Relaxed structures: C2/m As2Te3(201) on P42/mnm SnO2(100)

2 cells of As2Te3(201) on 7 of SnO2(100), with [010] along [012]; the film is strained by +3.7% and −0.8% in the plane and −0.1% along its normal. The learned potential PET-MAD placed the film on the substrate, for up to three pairs of terminations. DFT then relaxed up to 6 Å on each side of the interface, with the rest of the substrate held and the rest of the film rigid, and the same atoms of each slab alone.

The interface (32 As, 112 O, 56 Sn and 48 Te atoms), relaxed in r2SCAN+rVV10:
248
Lattice="-6.4097 4.7519 0 -9.6145 -9.5039 0 0 0 56" pbc="T T F"
O -9.615 -7.779 6.894
O -12.82 -3.027 6.894
O -9.615 -3.027 6.894
O -6.411 -3.027 6.894
O -3.206 -3.027 6.894
O -6.411 1.725 6.894
O -3.206 1.725 6.894
Sn -11.218 -7.183 7.929
Sn -8.013 -7.183 7.929
Sn -11.218 -2.431 7.929
Sn -8.013 -2.431 7.929
Sn -4.808 -2.431 7.929
Sn -8.013 2.321 7.929
Sn -4.808 2.321 7.929
O -12.819 -6.079 8.788
O -9.614 -6.079 8.788
O -6.41 -6.079 8.788
O -9.614 -1.327 8.788
O -6.41 -1.327 8.788
O -3.205 -1.327 8.788
O -6.41 3.425 8.788
O -14.423 -3.779 9.446
O -11.218 -3.779 9.446
O -8.013 -3.779 9.446
O -4.809 -3.779 9.446
O -8.013 0.973 9.446
O -4.809 0.973 9.446
O -1.604 0.973 9.446
Sn -9.616 -9.499 10.33
Sn -12.821 -4.747 10.33
Sn -9.616 -4.747 10.33
Sn -6.411 -4.747 10.33
Sn -9.616 0.005 10.33
Sn -6.411 0.005 10.33
Sn -3.206 0.005 10.33
O -14.423 -5.681 11.238
O -11.218 -5.681 11.238
O -8.013 -5.681 11.238
O -11.218 -0.93 11.238
O -8.013 -0.93 11.238
O -4.809 -0.93 11.238
O -1.604 -0.93 11.238
O -9.614 -8.053 11.79
O -12.819 -3.301 11.79
O -9.614 -3.301 11.79
O -6.41 -3.301 11.79
O -9.614 1.451 11.79
O -6.41 1.451 11.79
O -3.205 1.451 11.79
Sn -11.217 -7.128 12.702
Sn -8.012 -7.128 12.702
Sn -11.217 -2.376 12.702
Sn -8.012 -2.376 12.702
Sn -4.807 -2.376 12.702
Sn -8.012 2.376 12.702
Sn -4.807 2.376 12.702
O -12.819 -6.204 13.626
O -9.614 -6.204 13.626
O -6.41 -6.204 13.626
O -9.614 -1.452 13.626
O -6.41 -1.452 13.626
O -3.205 -1.452 13.626
O -6.41 3.3 13.626
O -14.422 -3.828 14.155
O -11.217 -3.828 14.155
O -8.012 -3.828 14.155
O -4.807 -3.828 14.155
O -8.012 0.923 14.155
O -4.807 0.923 14.155
O -1.602 0.923 14.155
Sn -12.819 -4.752 15.078
Sn -9.614 -4.752 15.078
Sn -6.41 -4.752 15.078
Sn -9.615 0 15.078
Sn -6.41 0 15.078
Sn -3.205 0 15.078
Sn 0 0 15.078
O -14.422 -5.676 16.002
O -11.217 -5.676 16.002
O -8.012 -5.675 16.002
O -11.217 -0.924 16.002
O -8.012 -0.923 16.002
O -4.807 -0.923 16.002
O -1.602 -0.923 16.002
O -9.614 -8.052 16.531
O -12.819 -3.3 16.531
O -9.614 -3.299 16.531
O -6.41 -3.299 16.531
O -9.615 1.452 16.531
O -6.41 1.452 16.531
O -3.205 1.452 16.531
Sn -11.217 -7.128 17.454
Sn -8.012 -7.128 17.454
Sn -11.217 -2.376 17.454
Sn -8.012 -2.376 17.454
Sn -4.807 -2.376 17.454
Sn -8.012 2.376 17.454
Sn -4.807 2.376 17.454
O -12.819 -6.204 18.378
O -9.614 -6.204 18.378
O -6.41 -6.204 18.378
O -9.614 -1.452 18.378
O -6.41 -1.452 18.378
O -3.205 -1.452 18.378
O -6.41 3.3 18.378
O -14.422 -3.828 18.907
O -11.217 -3.828 18.907
O -8.012 -3.828 18.907
O -4.807 -3.828 18.907
O -8.012 0.923 18.907
O -4.807 0.923 18.907
O -1.602 0.923 18.907
Sn -12.819 -4.752 19.83
Sn -9.614 -4.752 19.83
Sn -6.41 -4.752 19.83
Sn -9.615 0 19.83
Sn -6.41 0 19.83
Sn -3.205 0 19.83
Sn 0 0 19.83
O -14.422 -5.677 20.749
O -11.221 -5.683 20.74
O -8.013 -5.678 20.741
O -11.215 -0.929 20.741
O -8.005 -0.933 20.743
O -1.603 -0.924 20.748
O -4.805 -0.926 20.757
O -9.613 -8.067 21.301
O -12.82 -3.312 21.3
O -9.615 -3.322 21.304
O -6.397 -3.319 21.311
O -9.616 1.441 21.305
O -6.403 1.448 21.294
O -3.205 1.442 21.299
Sn -11.22 -7.123 22.197
Sn -8.009 -7.117 22.202
Sn -11.219 -2.366 22.206
Sn -8.002 -2.39 22.198
Sn -4.801 -2.371 22.221
Sn -8.008 2.382 22.195
Sn -4.805 2.385 22.203
O -9.588 -1.398 23.048
O -12.823 -6.156 23.106
O -9.625 -6.153 23.073
O -6.415 -6.132 23.075
O -6.405 -1.409 23.11
O -3.192 -1.402 23.111
O -6.41 3.344 23.107
O -11.223 -3.706 23.741
O -7.994 1.041 23.724
O -4.794 1.049 23.748
O -14.426 -3.7 23.752
O -8.015 -3.692 23.783
O -4.789 -3.678 23.797
O -1.599 1.053 23.75
Sn -12.832 -4.794 24.61
Sn -9.625 -4.811 24.581
Sn -6.403 -4.821 24.64
Sn -9.588 -0.065 24.55
Sn -6.381 -0.044 24.601
Sn -3.194 -0.048 24.611
Sn -6.41 4.705 24.601
O -11.155 -0.877 25.477
O -8.05 -5.548 25.571
O -11.23 -5.415 25.64
O -14.437 -5.408 25.664
O -7.988 -0.586 25.675
O -4.788 -0.628 25.68
O -1.594 -0.621 25.681
Te -6.29 -4.153 27.772
Te -9.537 -2.067 27.801
Te -13.067 -3.452 28.31
Te -9.833 -5.841 28.384
Te -0.74 -0.369 28.924
As -8.096 -0.14 28.891
Te -3.917 2.053 28.913
As -4.826 -2.359 28.963
As -11.618 -1.574 29.601
As -8.461 -3.891 29.663
As -8.708 -7.613 30.23
As -11.927 -5.285 30.165
Te -6.703 -1.528 30.733
As -2.655 0.405 30.672
Te -9.869 0.794 30.685
As -5.858 2.796 30.696
Te -10.524 -3.293 31.499
Te -7.303 -5.711 31.555
Te -10.943 -7.29 32.053
Te -14.139 -4.932 32.091
Te -1.735 -1.663 33.357
Te -4.94 0.713 33.357
Te -5.417 -3.212 33.99
Te -8.622 -0.837 33.99
As -0.337 0.21 34.595
As -3.541 2.586 34.595
Te -9.205 -4.925 34.723
Te -12.41 -2.549 34.723
As -3.945 -1.244 35.261
As -7.149 1.132 35.261
As -7.481 -2.665 35.843
As -10.686 -0.289 35.843
Te -2.204 1 36.395
Te -5.409 3.376 36.395
As -7.874 -6.503 36.513
As -11.079 -4.127 36.513
Te -6.007 -0.702 37.114
Te -9.212 1.674 37.114
Te -6.48 -4.634 37.758
Te -9.684 -2.258 37.758
Te -10.074 -6.139 39.032
Te -13.279 -3.763 39.032
Te -0.937 -0.561 39.665
Te -4.142 1.815 39.665
As -8.676 -4.266 40.27
As -11.881 -1.89 40.27
Te -4.725 -2.273 40.398
Te -7.93 0.103 40.398
As -9.079 -8.096 40.936
As -12.284 -5.72 40.936
As -3.002 -0.014 41.518
As -6.206 2.362 41.518
Te -7.339 -5.852 42.069
Te -10.544 -3.476 42.069
As -6.599 -1.476 42.187
As -9.804 0.9 42.187
Te -11.142 -7.554 42.788
Te -14.347 -5.178 42.788
Te -5.205 0.393 43.433
Te -8.409 2.769 43.433
Te -5.625 -3.522 44.757
Te -8.829 -1.146 44.757
Te -9.281 -5.1 45.314
Te -12.486 -2.724 45.314
Te -0.292 0.213 46.033
Te -3.497 2.589 46.033
As -4.273 -1.697 46.089
As -7.478 0.679 46.089
As -7.871 -3.19 46.618
As -11.076 -0.814 46.618
As -8.172 -6.943 47.21
As -11.376 -4.567 47.21
As -2.115 1.101 47.791
As -5.32 3.477 47.791
Te -6.135 -0.851 47.863
Te -9.34 1.525 47.863
Te -6.747 -5.034 48.496
Te -9.952 -2.658 48.496
Te -10.365 -6.563 49.056
Te -13.57 -4.187 49.056

The strained slab of C2/m As2Te3(201) alone (32 As and 48 Te atoms), relaxed in r2SCAN+rVV10:
80
Lattice="-6.4097 4.7519 0 -9.6145 -9.5039 0 0 0 34.56" pbc="T T F"
Te -6.239 -4.331 6.561
Te -9.442 -1.954 6.56
Te -9.884 -5.896 7.189
Te -13.088 -3.521 7.186
As -4.901 -2.534 7.875
Te -0.776 -0.423 7.882
As -8.105 -0.156 7.874
Te -3.982 1.953 7.881
As -8.436 -3.945 8.409
As -11.64 -1.57 8.408
As -8.717 -7.674 9.055
As -11.925 -5.297 9.056
Te -6.771 -1.705 9.637
Te -9.974 0.67 9.637
As -2.67 0.375 9.656
As -5.875 2.75 9.657
Te -7.263 -5.712 10.296
Te -10.47 -3.337 10.297
Te -10.924 -7.3 10.962
Te -14.131 -4.925 10.963
Te -1.763 -1.734 12.244
Te -4.968 0.642 12.244
Te -5.446 -3.283 12.877
Te -8.65 -0.907 12.877
As -0.365 0.139 13.482
As -3.57 2.515 13.482
Te -9.234 -4.996 13.611
Te -12.438 -2.62 13.611
As -3.973 -1.315 14.149
As -7.178 1.061 14.149
As -7.51 -2.736 14.73
As -10.715 -0.36 14.73
Te -2.232 0.929 15.282
Te -5.437 3.305 15.282
As -7.903 -6.574 15.4
As -11.107 -4.198 15.4
Te -6.036 -0.773 16.001
Te -9.241 1.603 16.001
Te -6.508 -4.705 16.645
Te -9.713 -2.329 16.645
Te -10.103 -6.21 17.919
Te -13.308 -3.834 17.919
Te -0.966 -0.632 18.552
Te -4.171 1.744 18.552
As -8.704 -4.337 19.157
As -11.909 -1.961 19.157
Te -4.754 -2.344 19.286
Te -7.959 0.032 19.286
As -9.108 -8.167 19.823
As -12.313 -5.791 19.823
As -3.03 -0.085 20.405
As -6.235 2.291 20.405
Te -7.367 -5.923 20.957
Te -10.572 -3.547 20.957
As -6.628 -1.547 21.075
As -9.833 0.829 21.075
Te -11.171 -7.625 21.676
Te -14.375 -5.249 21.676
Te -5.233 0.323 22.32
Te -8.438 2.699 22.32
Te -5.653 -3.592 23.644
Te -8.858 -1.217 23.644
Te -9.309 -5.17 24.202
Te -12.514 -2.795 24.202
Te -0.321 0.142 24.921
Te -3.526 2.518 24.921
As -4.301 -1.768 24.976
As -7.506 0.608 24.976
As -7.899 -3.261 25.506
As -11.104 -0.885 25.506
As -8.2 -7.014 26.097
As -11.405 -4.638 26.097
As -2.144 1.03 26.679
As -5.349 3.406 26.679
Te -6.164 -0.922 26.75
Te -9.369 1.454 26.75
Te -6.775 -5.105 27.384
Te -9.98 -2.729 27.384
Te -10.394 -6.634 27.944
Te -13.599 -4.258 27.944
